Relaxed structures: C2/c Y2SiO5(10-1) on P4/n SrBr2(100)

2 cells of Y2SiO5(10-1) on 2 of SrBr2(100), with [010] along [01-1]; the film is strained by +2.4% and −4.2% in the plane and +0.9% along its normal. The learned potential PET-MAD placed the film on the substrate, for up to three pairs of terminations. DFT then relaxed up to 6 Å on each side of the interface, with the rest of the substrate held and the rest of the film rigid, and the same atoms of each slab alone.

The interface (80 Br, 160 O, 32 Si, 40 Sr and 64 Y atoms), relaxed in r2SCAN+rVV10:
376
Lattice="7.0854 11.5981 0 -7.0854 11.5981 0 0 0 57.6" pbc="T T F"
Br 3.372 5.701 6.538
Br 3.372 17.299 6.538
Br -6.223 10.399 7.45
Br 0.862 10.399 7.45
Sr 2.038 7.848 8.331
Sr 2.038 19.446 8.331
Sr -2.002 4.109 8.402
Sr -2.002 15.707 8.402
Br 0.535 2.468 8.796
Br 0.535 14.066 8.796
Br -2.432 9.037 9.08
Br 4.653 9.037 9.08
Br -0.047 5.952 9.703
Br -0.047 17.55 9.703
Sr -0.741 11.437 9.825
Sr 6.344 11.437 9.825
Br 3.467 5.766 10.213
Br 3.467 17.364 10.213
Br -2.803 13.844 10.758
Br 4.283 13.844 10.758
Br 0.874 9.146 11.052
Br 0.874 20.744 11.052
Sr 1.607 3.85 11.589
Sr 1.607 15.448 11.589
Sr -1.761 7.611 11.842
Sr -1.761 19.209 11.842
Br -6.361 12.617 12.341
Br 0.724 12.617 12.341
Br -2.575 10.604 12.446
Br 4.51 10.604 12.446
Br -0.756 4.777 13.34
Br 2.64 6.888 13.306
Br -0.756 16.375 13.34
Br 2.64 18.486 13.306
Sr -5.324 9.879 13.873
Sr 1.761 9.879 13.873
Sr -1.761 13.479 14.034
Sr 5.324 13.479 14.034
Br -0.756 8.212 14.731
Br -4.446 14.95 14.664
Br 2.64 14.95 14.664
Br -0.756 19.811 14.731
Br 0 0 15.753
Sr 1.004 5.799 15.753
Br -3.543 11.598 15.753
Br 0 11.598 15.753
Br 3.543 11.598 15.753
Sr 1.004 17.397 15.753
Br -0.756 3.386 16.775
Br -4.446 8.246 16.843
Br 2.64 8.246 16.843
Br -0.756 14.984 16.775
Sr -1.761 9.717 17.472
Sr 5.324 9.718 17.472
Sr -5.324 13.317 17.634
Sr 1.761 13.317 17.634
Br 2.64 4.71 18.2
Br -0.756 6.821 18.167
Br 2.64 16.308 18.2
Br -0.756 18.419 18.167
Br -6.33 10.576 19.139
Br 0.756 10.576 19.139
Br -2.64 12.687 19.105
Br 4.446 12.687 19.105
Sr -1.761 4.08 19.672
Sr -1.761 15.678 19.672
Sr 1.761 7.68 19.833
Sr 1.761 19.278 19.833
Br 0.756 2.413 20.53
Br -2.64 9.151 20.463
Br 4.446 9.151 20.463
Br 0.756 14.011 20.53
Br -3.543 5.799 21.552
Br 0 5.799 21.552
Br 3.543 5.799 21.552
Sr -1.004 11.598 21.552
Sr 6.082 11.598 21.552
Br 0 17.397 21.552
Br 0.756 9.185 22.574
Br -2.64 14.045 22.642
Br 4.446 14.045 22.642
Br 0.756 20.783 22.574
Sr 1.761 3.918 23.271
Sr 1.761 15.517 23.271
Sr -1.761 7.518 23.433
Sr -1.761 19.116 23.433
Br -2.64 10.509 23.999
Br 4.446 10.509 23.999
Br -6.33 12.62 23.966
Br 0.756 12.62 23.966
Br -0.802 4.751 24.809
Br -0.652 16.416 25.023
Br 2.718 7.025 25.084
Br 2.721 18.65 25.146
Sr 1.767 9.948 25.447
Sr -5.337 10.009 25.429
Sr 5.231 13.448 25.608
Sr -1.681 13.526 25.665
Br -0.756 8.139 26.24
Br 2.647 14.928 26.196
Br -4.257 15.235 26.216
Br -0.61 19.81 26.379
Br -0.122 11.442 27.236
Br -3.585 11.728 27.182
Sr 0.747 5.707 27.258
Br 3.748 11.399 27.268
Sr 1.152 17.198 27.547
Br -0.528 3.038 28.027
Br -0.989 14.972 28.593
Br -2.812 6.092 28.663
Br 1.906 8.738 28.697
Br -6.532 11.09 28.676
Sr 5.169 9.29 29.075
Sr -4.834 13.889 29.057
Sr -1.477 8.816 29.214
Sr 1.132 12.184 29.813
Br 0.241 18.743 29.977
Br 1.634 5.325 30.12
Br 3.965 12.954 30.325
Br -1.924 11.505 30.405
O -3.498 14.116 31.15
O 1.054 1.981 31.21
O 4.159 8.318 31.169
O -0.043 8.385 31.191
O 5.834 10.282 31.224
O 2.3 16.143 31.236
O 0.67 13.925 31.34
O -2.626 8.059 31.387
Y -3.068 5.736 31.592
Y -6.593 11.47 31.64
Y -1.464 14.684 31.677
Y 2.055 8.756 31.755
O 1.423 10.844 31.953
O -1.738 4.162 32.096
O -5.281 9.894 32.139
Si 1.552 15.05 32.134
O -2.202 16.631 32.1
Si -1.237 8.097 32.24
Si 5.046 9.25 32.17
Si -4.725 13.833 32.158
Y 0.237 4.751 32.745
Y -0.567 17.875 32.723
Y -3.297 10.471 32.822
Y 3.038 12.117 32.839
O -1.045 6.654 32.95
O -4.535 12.443 32.989
O 0.357 15.817 32.98
O 3.917 10.014 33.067
O 2.067 3.425 33.23
O 2.518 14.291 33.217
O -1.047 20.029 33.159
O 1.898 6.234 33.411
O -1.419 9.206 33.412
O -1.656 11.923 33.539
O 5.006 12.841 33.605
O 1.425 18.602 33.558
O -1.986 14.541 33.922
Y -3.366 16.446 33.944
O 3.612 17.096 33.897
O 0.044 22.853 33.909
O 1.555 8.782 33.97
Y 0.185 10.682 33.962
Y 4.527 15.009 33.989
Y 0.962 20.751 34.018
Si 1.768 7.293 34.64
O -0.703 4.5 34.705
O -4.285 10.29 34.737
O 2.147 11.484 34.729
Si 5.967 12.122 34.693
Si -1.773 13.087 34.655
O -1.378 17.297 34.708
Si 2.412 17.929 34.655
Y -1.656 6.67 35.228
Y -5.184 12.459 35.232
Y 0.036 15.439 35.231
O 3.236 7.371 35.343
Y 3.572 9.613 35.276
O -3.833 7.466 35.435
O -0.298 13.19 35.35
O -0.26 1.624 35.491
O 0.573 7.021 35.673
O 5.112 11.2 35.695
O -2.973 12.864 35.7
O 1.591 17.004 35.685
O -0.095 10.595 36.234
O -3.636 16.402 36.243
O 4.461 14.756 36.263
O 0.918 20.55 36.271
O -1.769 8.552 36.525
O -5.311 14.367 36.502
O 1.791 14.409 36.537
O -1.75 20.209 36.531
Y -0.396 3.557 36.706
Y -3.939 9.356 36.706
Y 1.444 12.19 36.691
Y -2.099 17.989 36.691
O -1.33 5.685 37.193
O 2.854 10.351 37.191
O -4.873 11.485 37.193
O -0.689 16.15 37.191
Si -0.946 9.717 37.284
Si 3.242 14.484 37.279
Si -4.489 15.516 37.284
Si -0.301 20.283 37.279
Y 0.446 6.848 37.914
Y 4.832 11.177 37.934
Y -3.096 12.648 37.914
Y 1.289 16.976 37.934
O 1.4 4.774 38.028
O -2.143 10.573 38.028
O 3.417 13.028 38.007
O -0.126 18.827 38.007
O -0.002 9.017 38.407
O -3.545 14.816 38.407
O 3.083 15.594 38.452
O -0.46 21.393 38.452
O 2.459 7.538 38.636
O 6.456 12.56 38.589
O -1.084 13.337 38.636
O 2.913 18.359 38.589
O -0.963 3.529 39.036
O -4.505 9.328 39.036
O 1.056 11.781 39.018
O -2.487 17.581 39.018
Y -2.378 5.38 39.108
Y 2.011 9.706 39.13
Y -5.921 11.18 39.108
Y -1.532 15.505 39.13
Si -0.787 2.071 39.762
Si 3.403 6.839 39.76
Si -4.33 7.87 39.762
O 3.787 10.872 39.849
Si -0.139 12.638 39.76
O 0.244 16.671 39.849
O -0.398 6.204 39.851
O -3.941 12.003 39.851
Y 2.853 13.004 40.335
Y -0.69 18.803 40.335
Y 1.012 4.363 40.351
Y -2.53 10.162 40.351
O 0.66 2.123 40.509
O -2.883 7.922 40.509
O 4.226 7.977 40.55
O 0.683 13.776 40.55
O 2.548 5.95 40.791
O -0.995 11.749 40.791
O 5.071 13.434 40.778
O 1.529 19.233 40.778
O -2.682 5.326 41.366
O 1.881 9.44 41.379
O -6.225 11.125 41.366
O -1.662 15.239 41.379
O -0.794 9.152 41.644
O 2.724 14.9 41.607
O -4.337 14.951 41.644
O -0.818 20.699 41.607
Y -1.146 6.911 41.806
Y 4.099 9.876 41.821
Y -4.689 12.71 41.806
Y 0.556 15.675 41.821
O 0.263 5.071 42.305
O -3.279 10.87 42.305
O 3.165 12.004 42.307
O -0.378 17.803 42.307
Si 0.652 9.205 42.393
Si -2.891 15.004 42.393
Si 3.549 16.036 42.398
Si 0.006 21.835 42.398
Y 2.241 5.898 43.048
Y -1.301 11.697 43.048
Y 4.941 13.167 43.028
Y 1.399 18.966 43.028
O 0.827 7.748 43.121
O 5.895 11.092 43.142
O -2.716 13.547 43.121
O 2.352 16.891 43.142
O 4.493 15.335 43.521
O 0.951 21.135 43.521
O 0.493 10.314 43.566
O -3.05 16.113 43.566
O 3.866 7.28 43.703
O 0.323 13.079 43.703
O -0.131 2.258 43.75
O -3.674 8.057 43.75
O -1.534 6.502 44.132
O -5.077 12.301 44.132
Y -0.58 4.426 44.244
O 3.533 9.848 44.15
Y -4.122 10.225 44.244
Y 2.117 11.699 44.222
O -0.01 15.647 44.15
Y -1.426 17.498 44.222
Si 0.813 1.56 44.874
Si -2.73 7.359 44.874
Si 3.708 8.39 44.876
Si 0.166 14.189 44.876
O 1.196 5.593 44.963
O -2.346 11.392 44.963
O 4.097 12.522 44.965
O 0.554 18.321 44.965
Y 0.263 7.725 45.449
Y -3.28 13.524 45.449
Y 5.508 10.682 45.465
Y 1.965 16.481 45.465
O 5.155 8.441 45.623
O 1.612 14.241 45.623
O 1.636 2.697 45.664
O -1.907 8.496 45.664
O -0.043 0.679 45.918
O -3.586 6.478 45.918
O 2.504 8.129 45.916
O -1.039 13.928 45.916
O 1.916 11.607 46.437
O -1.626 17.407 46.437
O -0.712 4.356 46.464
O -4.255 10.155 46.464
O 0.164 9.633 46.661
O -3.378 15.432 46.661
O 3.71 15.527 46.789
O 0.168 21.326 46.789
Y 1.559 4.632 46.889
Y -1.984 10.431 46.889
Y 3.391 13.258 46.879
Y -0.152 19.057 46.879
Si 1.009 10.76 47.436
Si -2.534 16.559 47.436
Si -1.891 3.951 47.46
O 0.56 6.81 47.493
Si -5.434 9.75 47.46
O 4.753 11.276 47.485
O -2.982 12.609 47.493
O 1.21 17.075 47.485
O 5.429 14.023 47.998
O 1.887 19.822 47.998
O 3.365 5.881 48.103
O -0.178 11.681 48.103
Y 2.413 7.933 48.237
Y -1.13 13.732 48.237
Y -0.32 0.533 48.261
Y -3.862 6.332 48.261
O 1.85 10.084 48.653
O -1.693 15.883 48.653
O -2.042 4.878 48.8
O -5.584 10.677 48.8
O 2.943 12.992 49.032
O -0.6 18.791 49.032
O 1.028 4.459 49.051
O -2.514 10.258 49.051
O -2.272 7.597 49.255
O -5.815 13.396 49.255
Y -0.318 6.354 49.39
O 4.248 8.655 49.44
Y 3.872 10.903 49.435
Y -3.861 12.153 49.39
O 0.706 14.454 49.44
Y 0.329 16.702 49.435
Si 1.068 3.182 50.13
O 1.639 6.987 50.083
Si -2.475 8.981 50.13
O 5.509 12.135 50.058
O -1.903 12.786 50.083
O 1.966 17.934 50.058
Si 1.891 13.58 50.197
Y 4.853 14.209 50.241
Si -1.652 19.379 50.197
Y 1.31 20.008 50.241
Y 3.077 5.404 50.318
Y -0.466 11.203 50.318
O -0.324 3.311 50.926
O -3.867 9.11 50.926
O -1.099 9.231 50.946
O 1.332 12.231 50.895
O -4.642 15.03 50.946
O -2.21 18.03 50.895
O 2.871 14.521 51.061
O -0.672 20.32 51.061

The strained slab of C2/c Y2SiO5(10-1) alone (160 O, 32 Si and 64 Y atoms), relaxed in r2SCAN+rVV10:
256
Lattice="7.0854 11.5981 0 -7.0854 11.5981 0 0 0 33.6" pbc="T T F"
O 0.985 2.008 6.905
O -2.558 7.808 6.905
O 4.109 8.305 6.855
O 0.567 14.105 6.854
O 0.204 7.949 6.96
O 5.66 10.591 6.962
O -3.339 13.749 6.959
O 2.116 16.391 6.963
Y -3.197 5.845 7.528
Y -6.739 11.643 7.528
Y 2.109 8.659 7.616
Y -1.434 14.458 7.616
Si -1.199 8.076 7.737
Si 5.074 9.279 7.699
Si -4.741 13.875 7.737
Si 1.531 15.079 7.699
O -1.746 4.276 7.796
O -5.288 10.074 7.796
O 1.453 10.725 7.814
O -2.089 16.523 7.813
Y 3.064 11.982 8.437
Y -0.479 17.78 8.437
Y 0.197 4.935 8.478
Y -3.346 10.734 8.478
O 2.713 14.225 8.484
O -0.83 20.024 8.485
O 2.139 3.671 8.597
O -1.403 9.47 8.598
O -1.159 6.809 8.823
O 4.01 9.9 8.833
O -4.702 12.608 8.823
O 0.467 15.698 8.834
O 1.929 6.385 9.083
O -1.614 12.184 9.083
O 5.103 12.769 9.194
O 1.56 18.568 9.194
Y 0.192 10.719 9.607
Y 4.576 14.932 9.638
Y -3.35 16.518 9.606
Y 1.034 20.731 9.638
O 3.603 16.983 9.767
O 0.06 22.783 9.766
O 1.533 8.845 9.864
O -2.01 14.644 9.864
O -0.677 4.477 10.383
Si 1.766 7.322 10.415
O -4.219 10.276 10.383
O 2.194 11.59 10.384
Si 5.95 12.106 10.416
Si -1.777 13.121 10.415
O -1.349 17.388 10.384
Si 2.407 17.905 10.416
Y -1.694 6.643 10.982
Y 3.563 9.62 10.991
Y -5.237 12.441 10.981
Y 0.02 15.419 10.991
O 3.239 7.36 11.103
O -0.303 13.159 11.102
O -0.306 1.66 11.179
O -3.849 7.458 11.179
O 0.577 6.922 11.403
O 5.04 11.268 11.427
O -2.966 12.72 11.403
O 1.497 17.067 11.427
O -0.091 10.597 11.945
O -3.634 16.396 11.945
O 4.45 14.756 11.955
O 0.908 20.555 11.955
O -1.765 8.567 12.208
O -5.308 14.366 12.208
O 1.791 14.425 12.244
O -1.751 20.224 12.244
Y -0.395 3.56 12.419
Y -3.938 9.359 12.419
Y 1.445 12.193 12.404
Y -2.098 17.992 12.404
O -1.33 5.689 12.906
O 2.854 10.354 12.904
O -4.872 11.488 12.906
O -0.688 16.153 12.904
Si -0.946 9.72 12.996
Si 3.243 14.488 12.992
Si -4.488 15.519 12.996
Si -0.3 20.287 12.992
Y 0.447 6.852 13.627
Y 4.832 11.181 13.646
Y -3.096 12.651 13.627
Y 1.29 16.98 13.646
O 1.401 4.777 13.74
O -2.142 10.576 13.74
O 3.418 13.031 13.719
O -0.125 18.83 13.719
O -0.001 9.02 14.119
O -3.544 14.819 14.119
O 3.084 15.597 14.165
O -0.459 21.396 14.165
O 2.46 7.541 14.349
O 6.457 12.563 14.302
O -1.083 13.34 14.349
O 2.914 18.362 14.302
O -0.962 3.532 14.749
O -4.504 9.331 14.749
O 1.057 11.785 14.73
O -2.486 17.584 14.73
Y -2.377 5.384 14.82
Y 2.012 9.709 14.842
Y -5.92 11.183 14.82
Y -1.531 15.508 14.842
Si -0.786 2.074 15.475
Si 3.404 6.842 15.473
Si -4.329 7.873 15.475
Si -0.139 12.641 15.473
O -0.398 6.207 15.563
O 3.787 10.875 15.561
O -3.94 12.006 15.563
O 0.245 16.674 15.561
Y 2.854 13.007 16.047
Y -0.689 18.806 16.047
Y 1.013 4.366 16.063
Y -2.53 10.165 16.063
O 0.66 2.126 16.221
O -2.882 7.925 16.221
O 4.227 7.98 16.262
O 0.684 13.779 16.262
O 2.549 5.953 16.503
O -0.994 11.752 16.503
O 5.072 13.437 16.491
O 1.529 19.236 16.491
O -2.681 5.329 17.078
O 1.882 9.443 17.091
O -6.224 11.128 17.078
O -1.661 15.242 17.091
O 2.725 14.903 17.32
O -0.817 20.702 17.32
O -0.793 9.155 17.357
O -4.336 14.954 17.357
Y -1.145 6.914 17.518
Y 4.1 9.879 17.533
Y -4.688 12.713 17.518
Y 0.557 15.678 17.533
O 0.264 5.074 18.018
O -3.279 10.873 18.018
O 3.166 12.007 18.02
O -0.377 17.806 18.02
Si 0.653 9.208 18.105
Si -2.89 15.007 18.105
Si 3.55 16.039 18.11
Si 0.007 21.838 18.11
Y 4.942 13.17 18.741
Y 1.4 18.969 18.741
Y 2.242 5.901 18.761
O 0.827 7.752 18.833
Y -1.301 11.7 18.761
O -2.715 13.551 18.833
O 5.896 11.095 18.854
O 2.353 16.894 18.854
O 4.494 15.339 19.233
O 0.951 21.138 19.233
O 0.494 10.318 19.279
O -3.049 16.117 19.279
O 3.866 7.283 19.416
O 0.324 13.082 19.416
O -0.131 2.261 19.463
O -3.673 8.06 19.463
O -1.534 6.505 19.845
O -5.076 12.304 19.845
O 3.534 9.851 19.863
Y 2.118 11.702 19.934
O -0.009 15.65 19.863
Y -1.425 17.501 19.934
Y -0.579 4.429 19.956
Y -4.121 10.229 19.956
Si 0.814 1.563 20.587
Si -2.729 7.362 20.587
Si 3.709 8.393 20.589
Si 0.166 14.192 20.589
O 1.197 5.596 20.675
O -2.346 11.395 20.675
O 4.098 12.525 20.677
O 0.555 18.324 20.677
Y 0.263 7.728 21.162
Y 5.508 10.685 21.177
Y -3.279 13.527 21.162
Y 1.966 16.484 21.177
O 5.156 8.445 21.335
O 1.613 14.244 21.335
O 1.637 2.7 21.377
O -1.906 8.499 21.377
O -0.042 0.682 21.631
O -3.585 6.481 21.631
O 2.504 8.132 21.629
O -1.038 13.931 21.629
O -0.711 4.359 22.177
O -4.254 10.158 22.177
O 1.917 11.611 22.15
O -1.625 17.41 22.15
O 0.165 9.636 22.374
O -3.378 15.435 22.374
O 3.711 15.53 22.501
O 0.168 21.329 22.501
Y 1.56 4.635 22.602
Y -1.983 10.434 22.602
Y 3.392 13.261 22.592
Y -0.151 19.06 22.592
Si 1.009 10.763 23.149
Si -2.533 16.562 23.149
Si -1.891 3.954 23.172
O 0.561 6.813 23.205
Si -5.433 9.753 23.172
O 4.754 11.279 23.198
O -2.982 12.612 23.205
O 1.211 17.078 23.198
O 5.43 14.026 23.71
O 1.887 19.825 23.71
O 3.365 5.885 23.815
O -0.177 11.684 23.815
Y 2.413 7.936 23.95
Y -1.129 13.735 23.95
Y -0.319 0.536 23.974
Y -3.862 6.335 23.974
O 1.851 10.087 24.366
O -1.692 15.886 24.366
O -2.041 4.881 24.512
O -5.583 10.68 24.512
O 2.943 12.995 24.745
O -0.599 18.794 24.745
O 1.029 4.462 24.764
O -2.514 10.261 24.764
O -2.272 7.601 24.967
O -5.814 13.4 24.967
Y -0.317 6.358 25.103
Y 3.873 10.906 25.148
Y -3.86 12.157 25.103
Y 0.33 16.705 25.148
O 4.249 8.658 25.153
O 0.707 14.457 25.153
Si 1.069 3.185 25.843
O 1.64 6.99 25.796
Si -2.474 8.984 25.843
O 5.509 12.139 25.77
O -1.903 12.789 25.796
O 1.967 17.938 25.77
Si 1.892 13.583 25.91
Si -1.651 19.382 25.91
Y 3.078 5.407 26.031
Y -0.465 11.206 26.031
Y 4.854 14.213 25.953
Y 1.311 20.012 25.953
O -0.323 3.314 26.639
O -3.866 9.114 26.639
O 1.333 12.234 26.608
O -2.21 18.033 26.608
O -1.098 9.234 26.658
O -4.641 15.033 26.658
O 2.871 14.524 26.773
O -0.671 20.323 26.773
